Relaxed point defects in Ni3B2 (P4/mbm)

Each is one defect in a periodic cell, named by the atoms that it adds and removes. Nearby atoms may have rearranged, and its site needn't be the most stable one. Unless it was free, the lattice is the bulk crystal's, which may come from another functional.

Zn in place of one Ni atom (B32Ni47Zn), relaxed in r2SCAN:
80
Lattice="5.3579 5.3579 -5.7844 5.3579 -5.3579 -5.7844 -5.3579 -5.3579 -5.7844" pbc="T T T"
B 3.344 -4.707 -14.492
B 6.009 -3.344 -14.492
Ni 3.592 -6.241 -13.037
Ni 1.795 -4.477 -13.025
Ni 4.475 -3.592 -13.037
Ni 6.239 -1.795 -13.025
B 0.709 -8.569 -11.569
Ni 2.706 -8.005 -11.569
B 2.044 -6.013 -11.569
B 3.341 -4.71 -11.569
B 0.655 -3.365 -11.569
B 6.005 -3.341 -11.569
Ni 2.711 -2.706 -11.569
B 4.703 -2.044 -11.569
B 2.147 -0.709 -11.569
B 7.351 -0.655 -11.569
Ni -0.899 -8.908 -10.176
Ni 0.899 -1.808 -10.176
Ni 8.908 -0.899 -10.176
Ni 1.808 0.899 -10.176
Ni 0.903 -7.118 -10.101
Ni 3.592 -6.241 -10.1
Ni 1.795 -4.477 -10.113
Ni -0.903 -3.598 -10.101
Ni 4.475 -3.592 -10.1
Ni 6.239 -1.795 -10.113
Ni 3.598 -0.903 -10.101
Ni 7.118 0.903 -10.101
B -0.653 -7.39 -8.69
B 2.033 -6.011 -8.664
Ni 0 -5.358 -8.677
B -2.033 -4.705 -8.664
B 0.653 -3.325 -8.69
Ni 2.679 -2.679 -8.677
B -0.651 -2.014 -8.707
B 4.705 -2.033 -8.664
B 2.014 -0.651 -8.707
B 7.39 -0.653 -8.69
Ni 0 0 -8.727
Ni 5.358 0 -8.677
B 3.325 0.653 -8.69
B 6.011 2.033 -8.664
B 3.344 -4.707 -8.646
B 6.009 -3.344 -8.646
Ni -1.76 -6.261 -7.252
Ni 1.76 -4.455 -7.252
Ni 0.883 -1.766 -7.253
Ni 6.261 -1.76 -7.252
Ni 1.766 0.883 -7.253
Ni 4.455 1.76 -7.252
Ni 3.55 -6.257 -7.177
Ni -3.55 -4.459 -7.177
Ni -0.881 -3.563 -7.24
Ni 4.459 -3.55 -7.177
Ni 3.563 -0.881 -7.24
Ni 6.257 3.55 -7.177
Ni 0 -5.358 -5.784
B -1.993 -4.703 -5.784
B 3.211 -4.649 -5.784
B 0.655 -3.314 -5.784
Ni 2.647 -2.652 -5.784
B -0.647 -2.017 -5.784
B 4.703 -1.993 -5.784
B 2.017 -0.647 -5.784
Ni 0 0 -5.784
Ni 5.358 0 -5.784
B 3.314 0.655 -5.784
Ni 2.652 2.647 -5.784
B 4.649 3.211 -5.784
Ni -0.881 -3.563 -4.328
Ni 0.883 -1.766 -4.316
Ni 3.563 -0.881 -4.328
Ni 1.766 0.883 -4.316
Ni -2.679 -2.679 -2.892
Ni 2.679 -2.679 -2.892
B -0.651 -2.014 -2.861
B 2.014 -0.651 -2.861
Ni 2.679 2.679 -2.892
Ni 0 0 -2.842
Zn 0 0 0
